Relaxed structures: PtO2 on HfNBr

In the stack, the two sheets are strained by up to about 3% to share a cell.

The stack (Br6Hf6N6O8Pt4), relaxed in r2SCAN+rVV10:
30
Lattice="6.2375 0 0 -3.1188 5.4019 0 0 0 25.4782" pbc="T T F"
Br 4.158 0 6.999
Br 1.04 1.801 6.999
Br -2.079 3.601 6.999
Hf 0 0 8.971
Hf 3.119 1.801 8.971
Hf 0 3.601 8.971
N 2.079 0 9.402
N -1.04 1.801 9.402
N 2.079 3.601 9.402
N 0 0 11.124
N 3.119 1.801 11.125
N 0 3.601 11.124
Hf 2.079 0 11.555
Hf -1.039 1.801 11.555
Hf 2.079 3.601 11.555
Br 4.158 0 13.528
Br 1.039 1.801 13.527
Br -2.078 3.601 13.526
O 1.871 1.069 16.583
O 4.989 1.071 16.582
O 0.31 3.771 16.581
O 3.427 3.772 16.584
Pt 0.31 0.17 17.529
Pt 3.428 0.17 17.529
Pt -1.249 2.87 17.529
Pt 1.869 2.871 17.529
O 0.31 1.971 18.478
O 3.429 1.971 18.478
O -1.249 4.672 18.478
O 1.87 4.671 18.478
